Relaxed structures: Pnma SrTa2O6(101) on P-3m1 SnS2(0001)

1 cell of SrTa2O6(101) on 8 of SnS2(0001), with [010] along [11-20]; the film is strained by +2.8% and −3.9% in the plane and +0.2% along its normal. The learned potential PET-MAD placed the film on the substrate, for up to three pairs of terminations. DFT then relaxed up to 6 Å on each side of the interface, with the rest of the substrate held and the rest of the film rigid, and the same atoms of each slab alone.

The interface (96 O, 64 S, 32 Sn, 16 Sr and 32 Ta atoms), relaxed in r2SCAN+rVV10:
240
Lattice="7.3279 0 0 0 12.6923 0 0 0 57.6" pbc="T T F"
S 1.834 1.06 7.128
S 5.498 1.06 7.128
S 0.002 4.234 7.128
S 3.666 4.234 7.128
S 1.834 7.406 7.128
S 5.498 7.406 7.128
S 0.002 10.58 7.128
S 3.666 10.58 7.128
Sn 0.002 0.003 8.592
Sn 3.666 0.003 8.592
Sn 1.834 3.176 8.592
Sn 5.498 3.176 8.592
Sn 0.002 6.349 8.592
Sn 3.666 6.349 8.592
Sn 1.834 9.522 8.592
Sn 5.498 9.522 8.592
S 0 2.118 10.055
S 3.664 2.118 10.055
S 1.832 5.291 10.055
S 5.496 5.291 10.055
S 0 8.465 10.055
S 3.664 8.465 10.055
S 1.832 11.638 10.055
S 5.496 11.638 10.055
S 1.832 1.058 13.053
S 5.496 1.058 13.053
S 0 4.231 13.053
S 3.664 4.231 13.053
S 1.832 7.404 13.053
S 5.496 7.404 13.053
S 0 10.577 13.053
S 3.664 10.577 13.053
Sn 0 0 14.516
Sn 3.664 0 14.516
Sn 1.832 3.173 14.516
Sn 5.496 3.173 14.516
Sn 0 6.346 14.516
Sn 3.664 6.346 14.516
Sn 1.832 9.519 14.516
Sn 5.496 9.519 14.516
S 0 2.115 15.98
S 3.664 2.115 15.98
S 1.832 5.288 15.98
S 5.496 5.288 15.98
S 0 8.461 15.98
S 3.664 8.461 15.98
S 1.832 11.635 15.98
S 5.496 11.635 15.98
S 1.832 1.058 18.981
S 5.496 1.058 18.981
S 0 4.231 18.981
S 3.664 4.231 18.981
S 1.832 7.404 18.981
S 5.496 7.404 18.981
S 0 10.577 18.981
S 3.664 10.577 18.981
Sn 0 0 20.444
Sn 3.664 0 20.444
Sn 1.832 3.173 20.444
Sn 5.496 3.173 20.444
Sn 0 6.346 20.444
Sn 3.664 6.346 20.444
Sn 1.832 9.519 20.444
Sn 5.496 9.519 20.444
S 0 2.115 21.908
S 3.664 2.115 21.908
S 1.832 5.288 21.908
S 5.496 5.288 21.908
S 0 8.461 21.908
S 3.664 8.461 21.908
S 1.832 11.635 21.908
S 5.496 11.635 21.908
S 3.665 4.193 24.92
S 5.48 7.34 24.901
S 1.806 7.38 24.932
S 3.634 10.577 24.931
S 7.301 10.579 24.946
S 1.821 1.02 24.965
S 5.471 1.001 24.963
S 7.29 4.219 24.951
Sn 1.814 3.144 26.393
Sn 5.479 3.12 26.405
Sn 3.643 6.312 26.362
Sn 7.311 6.348 26.399
Sn 1.808 9.5 26.407
Sn 5.47 9.468 26.365
Sn 3.637 12.653 26.444
Sn 7.311 12.679 26.436
S 1.82 5.217 27.836
S 3.669 8.448 27.837
S 3.661 2.11 27.893
S 7.31 2.085 27.891
S 5.474 5.27 27.86
S 7.279 8.439 27.863
S 1.805 11.571 27.891
S 5.467 11.599 27.896
O 1.914 7.252 29.719
O 2.63 0.255 30.375
Sr 3.676 4.758 30.372
Sr 3.81 10.796 30.575
O 4.023 8.239 30.996
O 0.122 1.205 31.445
O 2.35 3.07 31.428
O 5.393 3.273 31.428
Ta 2.096 7.705 31.457
O 1.844 9.792 31.536
O 5.979 9.96 31.686
Ta 2.074 1.15 31.837
O 0.179 7.591 31.902
Ta 5.666 8.011 31.945
O 5.271 6.04 31.976
O 2.468 5.916 32.102
Ta 5.799 1.643 32.278
O 4.017 1.065 32.489
O 0.218 4.515 32.545
Ta 5.743 4.577 33.109
O 3.922 10.763 33.077
O 1.722 12.297 33.103
Ta 1.991 4.185 33.184
Ta 2.026 10.349 33.392
O 6.146 12.49 33.381
Ta 5.791 10.688 33.525
O 3.923 4.099 33.603
O 2.385 8.392 33.569
O 5.453 8.347 33.715
O 1.787 2.383 33.813
O 6.113 2.549 33.87
O 0.219 10.043 34.016
Sr 0.344 7.45 34.699
O 1.663 5.172 34.807
O 6.143 5.363 34.77
Sr 0.336 0.895 35.092
Sr 3.905 2.009 35.14
O 2.486 10.444 35.447
O 5.301 10.457 35.443
Sr 3.884 8.163 35.55
O 3.925 5.656 36.165
O 2.403 0.482 36.415
O 5.447 0.481 36.415
O 1.794 7.322 36.655
O 6.056 7.32 36.657
O 0.261 11.521 36.672
Ta 2.152 5.143 36.76
Ta 5.697 5.144 36.761
O 2.495 3.287 36.953
O 5.358 3.286 36.955
O 0.262 4.953 37.103
Ta 2.15 11.358 37.061
Ta 5.703 11.357 37.061
O 0.262 1.861 37.426
O 3.925 11.182 37.814
O 3.925 8.098 38.135
Ta 2.038 1.679 38.182
Ta 5.814 1.679 38.181
O 1.691 9.758 38.29
O 6.16 9.759 38.291
Ta 2.034 7.898 38.476
Ta 5.817 7.898 38.478
O 3.926 1.522 38.565
O 2.395 5.73 38.578
O 5.457 5.728 38.581
O 1.784 12.559 38.83
O 6.068 12.558 38.829
O 0.262 7.385 39.07
Sr 0.261 4.868 39.721
O 1.681 2.644 39.77
O 6.172 2.64 39.772
Sr 0.262 10.994 40.081
Sr 3.926 12.12 40.171
Sr 3.925 5.56 40.524
O 2.507 7.785 40.475
O 5.345 7.784 40.475
O 3.925 3.039 41.173
O 2.403 10.557 41.423
O 5.447 10.557 41.423
O 1.794 4.705 41.663
O 6.056 4.703 41.664
O 0.261 8.904 41.68
Ta 2.152 2.526 41.768
Ta 5.697 2.527 41.769
O 2.495 0.67 41.961
O 5.358 0.669 41.962
O 0.262 2.336 42.111
Ta 2.15 8.741 42.069
Ta 5.703 8.741 42.069
O 0.262 11.937 42.434
O 3.925 8.565 42.822
O 3.925 5.481 43.142
Ta 2.038 11.754 43.19
Ta 5.814 11.754 43.189
O 1.691 7.141 43.298
O 6.16 7.142 43.299
Ta 2.034 5.281 43.484
Ta 5.817 5.281 43.486
O 2.395 3.113 43.586
O 5.457 3.111 43.588
O 3.926 11.597 43.573
O 1.784 9.942 43.837
O 6.068 9.941 43.836
O 0.262 4.769 44.078
Sr 0.231 2.243 44.716
O 1.657 12.681 44.789
O 6.14 12.672 44.8
Sr 0.241 8.367 45.049
Sr 3.996 9.534 45.185
O 5.311 5.31 45.425
O 2.462 5.084 45.487
Sr 4.018 3.026 45.558
O 3.896 0.384 46.214
O 2.356 7.917 46.411
O 1.85 2.102 46.55
O 5.487 8.096 46.46
O 0.245 6.351 46.646
O 6.024 2.061 46.694
Ta 2.15 12.413 46.708
Ta 5.688 0.116 46.877
O 2.469 10.608 46.856
Ta 5.641 6.282 47.059
O 0.269 12.412 47.087
Ta 2.041 5.851 47.161
O 5.435 10.848 47.287
O 3.858 5.982 47.69
O 6.105 4.497 48.036
Ta 2.109 8.778 48.058
O 0.43 9.597 48.222
Ta 2.004 2.384 48.343
O 1.609 4.362 48.286
O 2.321 0.406 48.542
Ta 5.705 9.303 48.548
O 3.832 2.785 48.621
O 5.551 0.648 48.733
Ta 5.784 2.76 48.832
O 1.68 7.124 48.849
O 6.014 7.363 48.855
O 3.741 9.215 48.854
O 0.386 2.102 49.278
Sr 0.139 12.106 49.538
Sr 7.219 5.539 49.905
O 6.047 10.184 50.069
O 5.879 3.515 50.466

The strained slab of Pnma SrTa2O6(101) alone (96 O, 16 Sr and 32 Ta atoms), relaxed in r2SCAN+rVV10:
144
Lattice="7.3279 0 0 0 12.6923 0 0 0 34.56" pbc="T T F"
O 2.196 6.912 6.931
O 2.378 0.227 7.345
Sr 3.549 4.861 7.494
Sr 3.79 10.971 7.838
O 4.041 8.327 8.122
O 0.07 1.228 8.547
O 2.341 3.059 8.558
O 5.338 3.304 8.571
Ta 2.116 7.663 8.567
O 1.871 9.769 8.672
O 0.166 7.639 8.793
Ta 2.032 1.114 8.861
O 5.981 10.019 8.86
O 5.258 6.07 9.13
Ta 5.664 8.047 9.056
O 4.066 0.86 9.224
Ta 5.764 1.646 9.362
O 2.445 5.926 9.358
O 0.192 4.474 9.71
O 1.748 12.271 10.126
Ta 5.704 4.577 10.245
Ta 1.971 4.144 10.347
O 3.918 10.731 10.294
Ta 2.02 10.31 10.533
O 6.119 12.513 10.554
O 2.359 8.366 10.706
Ta 5.8 10.703 10.697
O 3.897 4.092 10.767
O 5.502 8.337 10.847
O 1.812 2.334 10.949
O 6.021 2.522 10.997
O 0.224 10.056 11.19
O 6.119 5.348 11.917
Sr 0.339 7.414 11.86
O 1.633 5.122 11.974
Sr 0.317 0.911 12.233
Sr 3.897 2.039 12.352
O 2.471 10.44 12.604
O 5.301 10.437 12.612
Sr 3.89 8.164 12.687
O 3.915 5.655 13.322
O 2.393 0.481 13.572
O 5.437 0.481 13.572
O 1.784 7.321 13.812
O 6.046 7.32 13.813
O 0.251 11.521 13.829
Ta 2.142 5.142 13.916
Ta 5.687 5.144 13.917
O 2.485 3.286 14.11
O 5.348 3.285 14.111
Ta 2.14 11.358 14.217
Ta 5.693 11.357 14.217
O 0.252 4.953 14.259
O 0.252 1.861 14.583
O 3.915 11.182 14.97
Ta 2.028 1.678 15.338
Ta 5.804 1.678 15.338
O 3.915 8.098 15.291
O 1.681 9.758 15.447
O 6.149 9.758 15.448
Ta 2.024 7.898 15.632
Ta 5.807 7.898 15.634
O 3.916 1.522 15.721
O 2.385 5.729 15.735
O 5.446 5.727 15.737
O 1.774 12.558 15.986
O 6.058 12.558 15.985
O 0.252 7.385 16.227
O 1.671 2.643 16.927
O 6.162 2.64 16.928
Sr 0.251 4.868 16.877
Sr 0.252 10.993 17.237
Sr 3.916 12.119 17.327
O 2.497 7.785 17.631
O 5.335 7.784 17.631
Sr 3.914 5.559 17.681
O 3.915 3.039 18.33
O 2.393 10.557 18.579
O 5.437 10.556 18.58
O 1.784 4.704 18.82
O 6.046 4.703 18.821
O 0.251 8.904 18.837
Ta 2.142 2.525 18.924
Ta 5.687 2.527 18.925
O 2.485 0.669 19.117
O 5.348 0.668 19.119
Ta 2.14 8.741 19.225
Ta 5.693 8.74 19.225
O 0.252 2.336 19.267
O 0.252 11.936 19.591
O 3.915 8.565 19.978
O 3.915 5.481 20.299
Ta 2.028 11.754 20.346
Ta 5.804 11.754 20.346
O 1.681 7.141 20.455
O 6.149 7.141 20.456
Ta 2.024 5.281 20.64
Ta 5.807 5.281 20.642
O 2.385 3.112 20.743
O 5.446 3.11 20.745
O 3.916 11.597 20.729
O 1.774 9.942 20.994
O 6.058 9.941 20.993
O 0.252 4.768 21.235
Sr 0.221 2.243 21.873
O 1.647 12.68 21.946
O 6.13 12.672 21.956
Sr 0.23 8.367 22.206
Sr 3.986 9.533 22.341
O 2.452 5.083 22.644
O 5.301 5.31 22.581
Sr 4.007 3.026 22.715
O 3.886 0.384 23.371
O 2.346 7.917 23.567
O 5.477 8.095 23.617
O 1.84 2.101 23.706
O 0.235 6.351 23.802
O 6.014 2.06 23.85
Ta 2.139 12.412 23.864
Ta 5.678 0.116 24.034
O 2.459 10.608 24.012
Ta 5.63 6.281 24.216
O 0.259 12.411 24.243
Ta 2.031 5.85 24.317
O 5.425 10.848 24.444
O 3.848 5.982 24.847
O 6.095 4.497 25.192
Ta 2.099 8.778 25.214
O 1.599 4.362 25.442
O 0.42 9.597 25.379
Ta 1.994 2.383 25.5
O 2.311 0.406 25.699
Ta 5.694 9.303 25.705
O 3.822 2.785 25.778
O 5.541 0.647 25.89
Ta 5.774 2.759 25.989
O 1.67 7.123 26.005
O 6.004 7.362 26.012
O 3.731 9.214 26.01
O 0.376 2.102 26.434
Sr 0.129 12.105 26.695
Sr 7.209 5.539 27.061
O 6.037 10.183 27.226
O 5.869 3.514 27.623
